Relaxed surfaces of Ba4Nb12O19 (I4/mmm)

Miller indices refer to the conventional cell with roughly a = 4.2 Å, c = 54.5 Å. A slab's termination, or an adsorbate's site, needn't be the most stable one. Unless it was free, the lattice is the bulk crystal's, which may come from another functional.

A (100) slab (20 Ba, 60 Nb and 95 O atoms), relaxed in r2SCAN:
175
Lattice="4.1904 0 0 0 54.3632 0 0 0 24.1809" pbc="T T F"
O 2.095 2.077 7.748
O 2.095 6.156 7.734
O 2.095 48.207 7.734
O 2.095 52.287 7.748
O 2.095 10.328 7.778
O 2.095 44.035 7.778
O 2.095 16.874 7.93
O 0 18.974 7.873
O 2.095 21.078 7.934
O 2.095 25.083 7.941
O 0 27.182 7.879
O 2.095 29.28 7.941
O 2.095 33.285 7.934
O 0 35.39 7.873
O 2.095 37.489 7.93
Nb 2.095 0 7.968
Nb 0 2.052 7.987
O 0 4.114 8.02
Nb 0 6.163 7.984
Nb 2.095 8.233 7.96
Nb 0 10.341 8.021
Ba 0 15.04 8.033
Nb 2.095 18.995 7.988
Ba 0 23.092 8.039
Nb 2.095 27.182 7.995
Ba 0 31.271 8.039
Nb 2.095 35.369 7.988
Ba 0 39.323 8.033
Nb 0 44.022 8.021
Nb 2.095 46.13 7.96
Nb 0 48.2 7.984
O 0 50.25 8.02
Nb 0 52.312 7.987
O 0 12.342 8.179
O 0 42.021 8.179
Nb 0 0 9.935
Nb 0 8.205 9.933
O 2.095 14.854 9.888
Nb 2.095 16.99 9.946
Nb 0 18.989 9.934
Nb 2.095 20.986 9.944
O 2.095 23.084 9.924
Nb 2.095 25.181 9.948
Nb 0 27.182 9.935
Nb 2.095 29.182 9.948
O 2.095 31.279 9.924
Nb 2.095 33.378 9.944
Nb 0 35.375 9.934
Nb 2.095 37.374 9.946
O 2.095 39.509 9.888
Nb 0 46.158 9.933
O 2.095 0 9.982
O 0 2.113 9.975
Ba 2.095 4.107 9.968
O 0 6.094 9.971
O 2.095 8.216 9.976
O 0 10.307 9.993
Ba 2.095 12.254 10.004
O 0 16.868 10.023
O 0 21.099 10.018
O 0 25.066 10.022
O 0 29.297 10.022
O 0 33.265 10.018
O 0 37.495 10.023
Ba 2.095 42.109 10.004
O 0 44.056 9.993
O 2.095 46.147 9.976
O 0 48.269 9.971
Ba 2.095 50.257 9.968
O 0 52.251 9.975
Nb 2.095 0 12.09
Nb 0 2.013 12.09
O 2.095 2.108 12.09
O 0 4.103 12.09
O 2.095 6.105 12.09
Nb 0 6.204 12.09
Nb 2.095 8.209 12.09
Nb 0 10.246 12.09
O 2.095 10.318 12.09
O 0 12.352 12.09
Ba 0 15.03 12.09
O 2.095 16.867 12.09
O 0 18.98 12.09
Nb 2.095 18.991 12.09
O 2.095 21.084 12.09
Ba 0 23.085 12.09
O 2.095 25.077 12.09
O 0 27.182 12.09
Nb 2.095 27.182 12.09
O 2.095 29.286 12.09
Ba 0 31.279 12.09
O 2.095 33.279 12.09
O 0 35.383 12.09
Nb 2.095 35.372 12.09
O 2.095 37.496 12.09
Ba 0 39.333 12.09
O 0 42.011 12.09
O 2.095 44.045 12.09
Nb 0 44.117 12.09
Nb 2.095 46.154 12.09
Nb 0 48.159 12.09
O 2.095 48.258 12.09
O 0 50.26 12.09
O 2.095 52.256 12.09
Nb 0 52.35 12.09
Nb 0 0 14.246
O 2.095 0 14.199
O 0 2.113 14.206
Ba 2.095 4.107 14.213
O 0 6.094 14.21
Nb 0 8.205 14.248
O 2.095 8.216 14.205
O 0 10.307 14.188
Ba 2.095 12.254 14.177
O 0 16.868 14.158
Nb 2.095 16.99 14.235
Nb 0 18.989 14.247
Nb 2.095 20.986 14.236
O 0 21.099 14.162
O 0 25.066 14.159
Nb 2.095 25.181 14.233
Nb 0 27.182 14.245
Nb 2.095 29.182 14.233
O 0 29.297 14.159
O 0 33.265 14.162
Nb 2.095 33.378 14.236
Nb 0 35.375 14.247
Nb 2.095 37.374 14.235
O 0 37.495 14.158
Ba 2.095 42.109 14.177
O 0 44.056 14.188
O 2.095 46.147 14.205
Nb 0 46.158 14.248
O 0 48.269 14.21
Ba 2.095 50.257 14.213
O 0 52.251 14.206
O 2.095 14.854 14.293
O 2.095 23.084 14.257
O 2.095 31.279 14.257
O 2.095 39.509 14.293
O 0 12.342 16.001
O 0 42.021 16.001
Ba 0 15.04 16.148
Ba 0 23.092 16.142
Ba 0 31.271 16.142
Ba 0 39.323 16.148
Nb 2.095 0 16.212
Nb 0 2.052 16.194
O 0 4.114 16.161
Nb 0 6.163 16.197
Nb 2.095 8.233 16.221
Nb 0 10.341 16.16
Nb 2.095 18.995 16.193
O 2.095 21.078 16.247
O 2.095 25.083 16.24
Nb 2.095 27.182 16.185
O 2.095 29.28 16.24
O 2.095 33.285 16.247
Nb 2.095 35.369 16.193
Nb 0 44.022 16.16
Nb 2.095 46.13 16.221
Nb 0 48.2 16.197
O 0 50.25 16.161
Nb 0 52.312 16.194
O 2.095 16.874 16.251
O 0 18.974 16.308
O 0 27.182 16.301
O 0 35.39 16.308
O 2.095 37.489 16.251
O 2.095 2.077 16.433
O 2.095 6.156 16.447
O 2.095 10.328 16.403
O 2.095 44.035 16.403
O 2.095 48.207 16.447
O 2.095 52.287 16.433

A (101) slab (12 Ba, 36 Nb and 57 O atoms), relaxed in r2SCAN with the first 37 atoms held:
105
Lattice="4.1904 0 0 -2.0952 27.2622 0 0 0 28.1328" pbc="T T F"
O 0 11.99 11.877
Ba 0 14.602 12.078
O 2.095 16.476 12.223
O 0 18.584 12.385
Nb 2.095 18.587 12.385
O 2.095 20.691 12.547
Ba 0 22.683 12.701
O 2.095 24.672 12.854
O 0 26.779 13.017
Nb 2.095 26.779 13.017
O 0 1.624 13.179
Ba 2.095 3.614 13.332
O 0 5.605 13.486
Nb 0 7.709 13.648
O 2.095 7.712 13.648
O 0 9.82 13.811
Ba 2.095 11.694 13.955
O 2.095 14.306 14.157
O 0 16.315 14.312
Nb 2.095 16.391 14.317
Nb 0 18.426 14.474
Nb 2.095 20.444 14.63
O 0 20.53 14.636
O 2.095 22.522 14.79
O 0 24.511 14.943
Nb 2.095 24.598 14.95
Nb 0 26.618 15.106
Nb 0 1.376 15.261
O 2.095 1.463 15.268
O 0 3.452 15.421
O 2.095 5.444 15.575
Nb 0 5.53 15.582
Nb 2.095 7.548 15.737
Nb 0 9.583 15.894
O 2.095 9.659 15.9
O 0 11.668 16.055
Ba 0 14.28 16.256
Ba 0 15.34 7.905
O 2.095 16.858 8.059
O 0 18.907 8.18
Nb 2.095 18.969 8.313
O 2.095 21.029 8.395
Ba 0 23.027 8.658
O 2.095 25 8.712
O 0 27.106 8.812
Nb 2.095 27.098 8.932
O 0 1.94 9.033
Ba 2.095 3.916 9.282
O 0 5.935 9.332
O 2.095 8.056 9.448
Nb 0 8.008 9.567
O 0 10.141 9.691
Ba 2.095 11.858 9.839
O 2.095 14.613 9.806
O 0 16.649 10.148
Nb 2.095 16.759 10.116
Nb 0 18.774 10.24
Nb 2.095 20.768 10.397
O 0 20.871 10.487
O 2.095 22.86 10.538
Nb 2.095 24.952 10.712
O 0 24.831 10.79
Nb 0 26.95 10.856
Nb 0 1.685 11.016
O 2.095 1.791 11.114
O 0 3.782 11.158
Nb 0 5.875 11.336
O 2.095 5.755 11.418
Nb 2.095 7.869 11.493
Nb 0 9.874 11.689
O 2.095 9.97 11.759
O 2.095 16.22 16.428
O 0 18.289 16.596
Nb 2.095 18.299 16.65
O 2.095 20.404 16.765
Ba 0 22.369 16.923
O 2.095 24.344 17.068
O 0 26.447 17.223
Nb 2.095 26.443 17.278
O 0 1.285 17.396
Ba 2.095 3.262 17.552
O 0 5.217 17.683
O 2.095 7.331 17.845
Nb 0 7.32 17.892
O 0 9.399 18.013
O 2.095 14.133 18.047
Ba 2.095 11.581 18.374
Nb 2.095 16.07 18.407
Nb 0 18.15 18.602
O 0 16.063 18.679
Nb 2.095 20.183 18.748
O 2.095 22.22 18.865
O 0 20.195 18.988
Nb 2.095 24.257 19.064
Nb 0 26.286 19.226
O 0 24.205 19.295
Nb 0 1.054 19.38
O 0 3.091 19.49
O 2.095 1.067 19.624
Nb 0 5.125 19.683
Nb 2.095 7.116 19.838
O 2.095 5.044 19.896
Nb 0 9.24 19.997
O 0 11.112 19.956
O 2.095 9.128 20.329

A (101) slab (12 Ba, 36 Nb and 57 O atoms), relaxed in r2SCAN with the first 37 atoms held:
105
Lattice="4.1904 0 0 -2.0952 27.2622 0 0 0 28.1806" pbc="T T F"
O 2.095 20.691 11.925
Ba 0 22.683 12.078
O 2.095 24.672 12.231
O 0 26.779 12.394
Nb 2.095 26.779 12.394
O 0 1.624 12.556
Ba 2.095 3.614 12.71
O 0 5.605 12.863
Nb 0 7.709 13.025
O 2.095 7.712 13.026
O 0 9.82 13.188
Ba 2.095 11.694 13.332
O 2.095 14.306 13.534
O 0 16.315 13.689
Nb 2.095 16.391 13.695
Nb 0 18.426 13.851
Nb 2.095 20.444 14.007
O 0 20.53 14.014
O 2.095 22.522 14.167
O 0 24.511 14.32
Nb 2.095 24.598 14.327
Nb 0 26.618 14.483
Nb 0 1.376 14.639
O 2.095 1.463 14.645
O 0 3.452 14.799
O 2.095 5.444 14.952
Nb 0 5.53 14.959
Nb 2.095 7.548 15.114
Nb 0 9.583 15.271
O 2.095 9.659 15.277
O 0 11.668 15.432
Ba 0 14.28 15.633
O 2.095 16.154 15.778
O 0 18.262 15.94
Nb 2.095 18.265 15.94
O 2.095 20.369 16.103
Ba 0 22.36 16.256
Ba 0 23.329 8.038
O 2.095 25.013 8.068
O 0 27.093 8.188
Nb 2.095 27.128 8.312
O 0 1.935 8.401
Ba 2.095 3.938 8.671
O 0 5.934 8.713
O 2.095 8.044 8.817
Nb 0 8.017 8.936
O 0 10.138 9.029
Ba 2.095 11.94 9.265
O 0 16.673 9.383
O 2.095 14.637 9.596
Nb 2.095 16.63 9.595
Nb 0 18.747 9.708
O 0 20.874 9.651
O 2.095 22.794 9.726
Nb 2.095 20.697 9.892
Nb 2.095 24.974 10.11
O 0 24.824 10.165
Nb 0 26.955 10.246
Nb 0 1.686 10.402
O 2.095 1.79 10.49
O 0 3.783 10.536
Nb 0 5.881 10.718
O 2.095 5.76 10.796
Nb 2.095 7.874 10.866
Nb 0 9.872 11.031
O 2.095 9.982 11.12
O 0 12.007 11.12
Ba 0 14.583 11.433
O 2.095 16.501 11.578
O 0 18.575 11.722
Nb 2.095 18.586 11.689
O 2.095 24.377 16.446
O 0 26.476 16.6
Nb 2.095 26.472 16.655
O 0 1.316 16.769
Ba 2.095 3.292 16.933
O 0 5.27 17.083
O 2.095 7.385 17.242
Nb 0 7.368 17.293
O 0 9.463 17.384
Ba 2.095 11.38 17.515
O 2.095 13.935 17.77
O 0 15.946 17.815
Nb 2.095 16.057 17.87
Nb 0 18.065 18.097
O 0 20.189 18.134
O 2.095 22.268 18.196
Nb 2.095 20.312 18.344
Nb 2.095 24.324 18.439
Nb 0 26.333 18.605
O 0 24.256 18.697
Nb 0 1.103 18.753
O 0 3.156 18.874
O 2.095 1.122 18.986
Nb 0 5.186 19.075
Nb 2.095 7.242 19.25
O 2.095 5.156 19.318
O 0 11.34 19.341
Nb 0 9.338 19.362
O 2.095 9.312 19.601
Ba 0 13.977 19.68
O 2.095 15.713 19.923
Nb 2.095 17.738 19.989
O 0 17.774 20.111
O 2.095 19.796 20.101

A (102) slab (20 Ba, 60 Nb and 95 O atoms), relaxed in r2SCAN with the first 73 atoms held:
175
Lattice="4.1904 0 0 0 55.0055 0 0 0 27.8459" pbc="T T F"
Nb 0 25.907 11.852
Nb 0 53.409 11.852
O 2.095 53.409 11.852
O 0 40.886 12.042
Ba 0 13.516 12.062
O 0 0.492 12.174
Nb 2.095 27.909 12.161
O 0 27.995 12.174
O 2.095 15.374 12.348
O 2.095 42.877 12.348
Nb 0 42.953 12.36
Ba 2.095 2.465 12.478
O 2.095 29.967 12.478
O 0 17.464 12.671
Nb 2.095 17.467 12.671
Nb 2.095 44.97 12.671
O 0 4.438 12.783
O 0 31.941 12.783
Nb 2.095 32.027 12.796
O 2.095 19.553 12.993
Nb 0 46.97 12.979
O 2.095 47.056 12.993
Nb 0 6.524 13.104
O 2.095 6.528 13.105
Nb 0 34.027 13.104
Ba 0 21.527 13.297
O 0 49.03 13.297
O 0 8.617 13.427
Nb 2.095 36.044 13.415
O 0 36.12 13.427
O 2.095 23.499 13.601
O 2.095 51.002 13.601
Nb 0 51.088 13.614
Ba 2.095 10.475 13.713
O 2.095 38.111 13.734
O 0 25.587 13.923
Nb 2.095 25.587 13.923
Nb 2.095 53.09 13.923
O 2.095 13.064 14.112
Ba 2.095 40.7 14.133
Nb 0 0.087 14.232
O 2.095 0.173 14.245
O 2.095 27.676 14.245
O 0 15.055 14.419
Nb 2.095 15.131 14.431
O 0 42.558 14.419
O 0 2.145 14.549
Ba 0 29.648 14.549
Nb 0 17.148 14.742
O 2.095 44.647 14.741
Nb 0 44.651 14.742
O 2.095 4.119 14.853
Nb 0 4.205 14.866
O 2.095 31.622 14.853
Nb 2.095 19.148 15.05
O 0 19.234 15.063
O 0 46.736 15.063
Nb 2.095 6.205 15.175
O 0 33.711 15.175
Nb 2.095 33.708 15.175
O 2.095 21.208 15.368
Ba 2.095 48.71 15.368
Nb 0 8.222 15.486
O 2.095 8.298 15.497
O 2.095 35.8 15.497
O 0 23.18 15.672
Nb 2.095 23.266 15.685
O 0 50.682 15.672
O 0 10.289 15.804
Ba 0 37.658 15.784
Nb 0 25.268 15.994
Nb 0 52.771 15.994
O 2.095 52.771 15.994
O 2.095 43.651 8.081
O 0 41.679 8.287
Nb 0 43.609 8.296
Nb 2.095 45.687 8.594
O 2.095 47.762 8.697
Nb 0 47.69 8.912
Ba 0 22.5 9.301
O 0 49.702 9.257
O 2.095 51.731 9.318
O 2.095 24.182 9.485
Nb 0 51.725 9.564
O 0 26.233 9.794
Ba 2.095 41.448 9.84
Nb 2.095 26.263 9.912
Nb 2.095 53.737 9.875
O 2.095 0.811 9.983
O 0 15.911 10.078
Nb 0 0.738 10.204
O 2.095 28.312 10.17
O 2.095 13.903 10.265
Nb 2.095 15.732 10.343
O 0 43.312 10.275
O 0 2.769 10.548
Nb 0 45.378 10.533
O 2.095 4.807 10.592
Ba 0 30.271 10.558
O 2.095 45.341 10.577
Nb 0 17.879 10.701
Nb 0 4.794 10.829
O 0 19.986 10.814
O 2.095 32.258 10.777
O 2.095 21.835 10.917
O 0 47.452 10.897
Nb 2.095 19.758 10.994
Nb 2.095 6.821 11.119
O 0 34.36 11.053
O 2.095 8.912 11.223
Nb 2.095 34.293 11.162
Ba 2.095 49.372 11.193
O 2.095 36.442 11.422
Nb 0 8.913 11.472
Nb 2.095 23.968 11.511
O 0 51.327 11.511
O 0 23.799 11.56
Ba 0 38.121 11.757
O 0 10.808 11.961
Ba 0 13.035 16.063
O 0 40.181 16.229
Nb 2.095 27.233 16.344
O 0 27.367 16.276
O 0 54.856 16.331
O 2.095 14.733 16.424
O 2.095 42.204 16.429
Nb 0 42.307 16.491
Ba 2.095 1.799 16.653
Nb 2.095 16.867 16.672
O 2.095 29.303 16.691
O 0 16.815 16.782
O 0 3.727 16.938
O 0 31.279 16.884
Nb 2.095 44.295 16.873
Nb 2.095 31.374 16.986
O 2.095 18.914 17.057
O 2.095 46.406 17.072
Nb 0 5.806 17.293
O 2.095 5.842 17.252
Ba 0 20.915 17.299
Nb 0 33.348 17.299
Nb 0 46.511 17.293
O 0 48.472 17.297
O 0 7.872 17.56
Nb 2.095 35.339 17.572
O 0 35.457 17.55
O 2.095 22.856 17.664
Nb 0 50.503 17.659
Nb 2.095 24.935 17.934
O 2.095 50.403 17.909
Ba 2.095 9.743 17.998
O 0 24.93 18.041
O 2.095 37.451 18.046
Nb 2.095 52.475 17.972
Ba 2.095 40.169 18.206
O 2.095 27.007 18.332
Nb 0 54.47 18.281
Ba 0 28.976 18.547
O 0 41.818 18.512
O 2.095 54.479 18.52
O 0 1.49 18.581
Nb 0 43.831 18.733
Nb 0 3.498 18.92
O 2.095 43.848 18.859
O 2.095 30.95 18.966
O 0 45.873 19.01
O 2.095 3.428 19.157
Nb 2.095 5.5 19.238
Nb 2.095 32.989 19.207
O 0 33.051 19.344
Nb 0 7.569 19.53
O 0 9.502 19.547
O 2.095 35.081 19.61
O 2.095 7.53 19.764
Ba 0 36.58 19.888

A (102) slab (20 Ba, 60 Nb and 95 O atoms), relaxed in r2SCAN with the first 80 atoms held:
175
Lattice="4.1904 0 0 0 55.0055 0 0 0 28.6613" pbc="T T F"
Ba 0 22.165 12.042
O 0 49.668 12.042
O 0 9.255 12.171
Nb 2.095 36.682 12.16
O 0 36.758 12.171
O 2.095 24.137 12.346
O 2.095 51.64 12.346
Nb 0 51.726 12.359
Ba 2.095 11.113 12.458
O 2.095 38.749 12.478
O 0 26.226 12.668
Nb 2.095 26.226 12.668
Nb 2.095 53.729 12.668
O 2.095 13.702 12.857
Ba 2.095 41.338 12.877
Nb 0 0.725 12.976
O 2.095 0.811 12.989
O 2.095 28.314 12.989
O 0 15.694 13.164
Nb 2.095 15.769 13.175
O 0 43.196 13.164
O 0 2.783 13.293
Ba 0 30.287 13.294
Nb 0 17.786 13.486
Nb 0 45.289 13.486
O 2.095 45.285 13.486
Nb 0 4.843 13.611
O 2.095 4.758 13.598
O 2.095 32.26 13.598
Nb 2.095 19.786 13.795
O 0 19.872 13.808
O 0 47.375 13.808
Nb 2.095 6.843 13.919
O 0 34.35 13.92
Nb 2.095 34.346 13.919
O 2.095 21.847 14.112
Ba 2.095 49.348 14.112
Nb 0 8.86 14.23
O 2.095 8.936 14.242
O 2.095 36.439 14.242
O 0 23.818 14.416
Nb 2.095 23.904 14.43
O 0 51.321 14.416
O 0 10.927 14.549
Ba 0 38.297 14.528
Nb 0 25.907 14.738
Nb 0 53.409 14.738
O 2.095 53.409 14.738
Ba 0 13.516 14.948
O 0 40.886 14.928
Nb 2.095 27.909 15.047
O 0 0.492 15.06
O 0 27.995 15.06
O 2.095 15.374 15.235
O 2.095 42.877 15.235
Nb 0 42.953 15.246
Ba 2.095 2.465 15.364
O 2.095 29.967 15.364
O 0 17.464 15.557
Nb 2.095 17.467 15.557
Nb 2.095 44.97 15.557
O 0 4.438 15.669
O 0 31.941 15.669
Nb 2.095 32.027 15.682
O 2.095 19.553 15.879
Nb 0 46.97 15.866
O 2.095 47.056 15.879
Nb 0 6.524 15.99
O 2.095 6.528 15.991
Nb 0 34.027 15.99
Ba 0 21.527 16.183
O 0 49.03 16.183
O 0 8.617 16.313
Nb 2.095 36.044 16.301
O 0 36.12 16.313
O 2.095 23.499 16.487
O 2.095 51.002 16.487
Nb 0 51.088 16.5
Ba 2.095 10.475 16.599
O 2.095 38.111 16.62
Ba 0 23.164 8.039
O 2.095 24.825 8.212
O 0 26.88 8.499
Nb 2.095 26.906 8.624
Ba 2.095 42.385 8.778
O 0 16.493 8.898
O 2.095 28.96 8.874
O 2.095 14.534 9.067
Nb 2.095 16.475 9.11
O 0 43.896 9.055
Ba 0 30.925 9.286
O 2.095 45.932 9.322
Nb 0 18.514 9.417
O 0 20.622 9.447
O 2.095 32.923 9.484
Nb 0 45.991 9.46
Nb 2.095 20.408 9.703
O 2.095 22.499 9.67
O 0 48.035 9.709
O 0 35.028 9.763
Nb 2.095 34.975 9.883
Ba 2.095 50.007 10.13
Nb 2.095 24.616 10.247
O 2.095 37.085 10.165
O 0 24.461 10.29
Ba 0 38.756 10.395
O 0 51.958 10.36
Nb 0 26.578 10.54
Ba 0 14.31 10.595
O 0 41.528 10.606
O 2.095 54.046 10.631
Nb 0 54.031 10.747
Nb 2.095 28.55 10.849
O 0 28.648 10.946
O 0 1.117 11.006
O 2.095 16.134 11.09
O 2.095 30.63 11.137
O 2.095 43.529 11.118
Nb 0 43.646 11.087
Ba 2.095 3.08 11.371
O 0 18.151 11.406
Nb 2.095 18.185 11.384
Nb 2.095 45.646 11.37
O 0 32.577 11.547
Nb 2.095 32.706 11.479
O 0 5.08 11.617
O 2.095 20.289 11.716
Nb 0 47.606 11.691
Nb 0 34.679 11.786
O 2.095 47.71 11.774
O 2.095 7.162 11.88
Nb 0 7.152 11.988
O 2.095 13.19 16.697
Nb 2.095 53.081 16.717
O 0 25.575 16.836
Nb 2.095 25.571 16.888
Ba 2.095 40.835 16.89
Nb 0 0.105 17.006
Nb 2.095 15.078 17.192
O 2.095 27.657 17.17
O 2.095 0.078 17.302
O 0 2.135 17.261
O 0 42.414 17.268
O 0 15.079 17.445
Nb 0 17.167 17.539
Ba 0 29.612 17.473
Nb 0 44.467 17.517
Nb 0 4.162 17.635
O 2.095 44.447 17.577
O 0 46.392 17.69
O 2.095 4.052 17.842
Nb 2.095 19.19 17.832
O 2.095 31.548 17.762
Nb 2.095 6.123 17.946
O 0 19.174 18.081
O 2.095 21.209 18.103
Nb 2.095 33.623 18.128
O 0 33.658 18.083
Nb 0 8.26 18.312
O 0 10.093 18.389
O 2.095 35.686 18.388
Nb 2.095 23.235 18.472
O 2.095 8.087 18.596
O 0 23.163 18.688
Nb 0 25.246 18.819
Ba 0 37.553 18.828
Nb 2.095 27.27 19.129
O 0 27.259 19.372
O 2.095 29.3 19.405
Nb 2.095 31.309 19.746
O 0 31.236 19.964
Nb 0 33.308 20.062
Nb 2.095 35.382 20.367
O 2.095 37.309 20.373
O 0 35.337 20.59

A (103) slab (12 Ba, 36 Nb and 57 O atoms), relaxed in r2SCAN with the first 48 atoms held:
105
Lattice="4.1904 0 0 -2.0952 27.8989 0 0 0 29.7146" pbc="T T F"
O 2.095 4.061 12.243
O 2.095 13.036 12.168
Nb 0 4.145 12.262
O 2.095 23.48 12.432
O 0 14.999 12.622
Nb 2.095 15.073 12.639
Nb 2.095 6.117 12.718
O 0 25.539 12.908
Nb 2.095 25.539 12.908
Nb 0 17.062 13.099
Nb 0 8.105 13.178
O 2.095 8.18 13.195
O 2.095 27.597 13.384
O 0 10.143 13.649
Nb 2.095 19.033 13.555
O 0 19.118 13.574
Ba 2.095 1.643 13.834
O 2.095 21.064 14.024
Ba 0 12.695 14.239
O 0 3.589 14.284
O 0 23.008 14.474
Nb 2.095 23.093 14.493
O 2.095 14.527 14.663
Nb 0 5.645 14.76
O 2.095 5.648 14.76
Nb 0 25.067 14.95
O 0 16.586 15.139
Nb 2.095 16.59 15.14
O 0 7.708 15.237
Nb 2.095 27.041 15.406
O 0 27.125 15.426
O 2.095 18.646 15.615
Ba 2.095 9.539 15.66
O 0 1.17 15.875
Ba 0 20.591 16.065
O 2.095 3.117 16.325
Nb 0 3.201 16.345
O 2.095 12.091 16.25
O 2.095 22.536 16.515
O 0 14.055 16.704
Nb 2.095 14.129 16.721
Nb 2.095 5.173 16.801
O 0 24.595 16.991
Nb 2.095 24.595 16.991
Nb 0 16.118 17.181
Nb 0 7.161 17.261
O 2.095 7.236 17.278
O 2.095 26.653 17.467
Ba 0 22.836 8.059
O 0 16.115 8.429
O 2.095 24.486 8.356
O 2.095 14.138 8.46
Nb 2.095 16.053 8.622
O 0 26.513 8.802
Nb 2.095 26.529 8.926
Nb 0 18.103 9.08
O 0 0.659 9.338
O 0 20.204 9.305
Nb 2.095 19.984 9.529
O 2.095 22.059 9.62
Ba 2.095 2.591 9.898
Ba 0 13.787 10.016
O 0 4.539 10.272
O 0 23.962 10.402
Nb 2.095 24.122 10.367
O 2.095 15.594 10.584
O 2.095 6.608 10.703
Nb 0 6.543 10.812
Nb 0 26.052 10.813
O 0 17.583 11.033
Nb 2.095 17.623 11.011
O 0 8.662 11.215
Nb 0 0.088 11.275
O 2.095 0.185 11.376
O 2.095 19.694 11.516
Ba 2.095 10.297 11.678
O 0 2.127 11.75
Ba 0 21.593 12.05
O 0 18.198 17.58
O 0 9.259 17.769
Nb 2.095 18.269 17.809
Ba 2.095 0.675 17.943
O 2.095 20.222 17.962
Ba 0 11.893 18.199
O 0 2.579 18.384
Nb 2.095 22.212 18.487
O 2.095 13.489 18.707
O 0 22.097 18.718
Nb 0 4.622 18.901
O 2.095 4.659 18.86
Nb 0 24.158 18.942
Nb 2.095 15.502 19.047
O 0 15.523 19.157
O 0 6.661 19.314
Nb 2.095 26.128 19.394
O 2.095 17.508 19.475
O 0 26.127 19.615
O 0 0.222 19.849
Ba 2.095 8.498 19.88
Nb 0 2.195 20.344
O 2.095 2.109 20.564
Nb 2.095 4.168 20.81
Nb 0 6.217 21.264
O 0 8.134 21.417
O 2.095 6.154 21.481

A (116) slab (16 Ba, 48 Nb and 76 O atoms), relaxed in r2SCAN with the first 58 atoms held:
140
Lattice="5.9262 0 0 0 28.5982 0 0 0 26.8039" pbc="T T F"
Nb 0 26.84 11.346
O 1.482 22.445 11.468
O 4.445 22.445 11.468
Nb 2.963 18.107 11.608
Ba 0 8.845 11.696
O 2.963 8.974 11.738
O 1.482 13.711 11.729
O 4.445 13.711 11.729
Nb 1.482 4.586 11.862
Nb 4.445 4.586 11.862
O 0 0.22 11.993
Ba 2.963 0.221 11.993
Nb 1.482 24.454 12.124
Nb 4.445 24.454 12.124
Ba 0 20.088 12.255
O 2.963 20.089 12.256
Nb 1.482 15.723 12.387
Nb 4.445 15.723 12.387
O 1.482 6.598 12.52
O 4.445 6.598 12.52
O 0 11.335 12.511
Nb 0 2.202 12.641
Ba 2.963 11.464 12.553
O 1.482 26.462 12.781
O 4.445 26.462 12.781
Nb 2.963 22.067 12.903
O 1.482 17.729 13.043
O 4.445 17.729 13.043
Nb 0 13.323 13.161
O 2.963 4.129 13.271
O 0 23.993 13.533
O 2.963 15.259 13.794
Nb 0 6.065 13.905
O 1.482 1.659 14.022
O 4.445 1.659 14.022
Nb 2.963 25.919 14.162
O 1.482 21.524 14.284
O 4.445 21.524 14.284
Nb 0 17.186 14.424
Ba 2.963 7.924 14.513
O 1.482 12.79 14.545
O 4.445 12.79 14.545
O 0 8.053 14.555
Nb 1.482 3.665 14.678
Nb 4.445 3.665 14.678
Ba 0 27.898 14.81
O 2.963 27.898 14.81
Nb 1.482 23.533 14.941
Nb 4.445 23.533 14.941
O 0 19.168 15.072
Ba 2.963 19.167 15.072
Nb 1.482 14.802 15.203
Nb 4.445 14.802 15.203
O 1.482 5.677 15.336
O 4.445 5.677 15.336
O 2.963 10.414 15.327
Ba 0 10.543 15.369
Nb 2.963 1.281 15.457
O 0 25.824 7.979
O 2.963 17.031 8.248
O 1.479 3.602 8.435
O 4.447 3.602 8.435
O 0 9.825 8.414
Nb 0 7.927 8.555
O 1.484 23.4 8.758
O 4.442 23.4 8.758
O 2.963 1.184 8.887
Ba 2.963 9.865 8.941
Ba 0 1.562 9.03
Nb 1.503 5.443 9.016
Nb 4.423 5.443 9.016
O 1.499 14.606 9.02
O 4.427 14.606 9.02
Nb 2.963 27.89 8.96
Nb 0 19.088 9.201
O 0 20.988 9.223
Nb 1.401 25.311 9.214
Nb 4.525 25.311 9.214
Ba 2.963 21.402 9.321
Nb 1.56 16.53 9.482
Nb 4.366 16.53 9.482
Ba 0 12.608 9.582
Nb 2.963 3.23 9.748
O 1.485 7.572 9.727
O 4.441 7.572 9.727
O 2.963 12.139 9.862
Nb 0 23.052 10.025
O 1.442 27.418 9.982
O 4.484 27.418 9.982
O 1.518 18.646 10.241
O 4.408 18.646 10.241
Nb 2.963 14.2 10.294
O 0 5.109 10.449
O 2.963 24.936 10.717
O 0 16.175 10.973
Nb 2.963 6.966 11.087
O 1.469 2.58 11.167
O 4.457 2.58 11.167
O 1.494 25.545 15.628
O 4.432 25.545 15.628
Nb 0 21.163 15.709
O 1.47 16.815 15.887
O 4.456 16.815 15.887
Nb 2.963 12.429 15.979
O 0 3.209 16.093
O 2.963 23.026 16.35
O 0 14.289 16.616
O 1.522 0.733 16.829
O 4.404 0.733 16.829
Nb 2.963 5.186 16.772
Nb 0 24.911 17.045
O 1.456 20.58 17.087
O 4.471 20.58 17.087
O 2.963 7.25 17.205
O 1.488 11.834 17.345
O 4.438 11.834 17.345
Nb 2.963 16.188 17.309
Ba 0 6.778 17.482
Nb 1.562 2.855 17.583
Nb 4.364 2.855 17.583
Nb 1.466 22.704 17.783
Nb 4.46 22.704 17.783
Ba 2.963 26.587 17.752
Nb 0 0.275 17.857
O 0 26.972 17.873
O 1.498 4.778 18.044
O 4.428 4.778 18.044
Nb 1.505 13.972 18.05
Nb 4.421 13.972 18.05
Ba 0 17.881 18.017
Ba 2.963 9.528 18.119
O 2.963 18.265 18.123
Nb 2.963 20.183 18.165
O 1.485 24.543 18.366
O 4.442 24.543 18.366
Nb 0 11.479 18.508
O 0 9.581 18.649
O 1.479 15.816 18.622
O 4.447 15.816 18.622
O 2.963 2.355 18.819
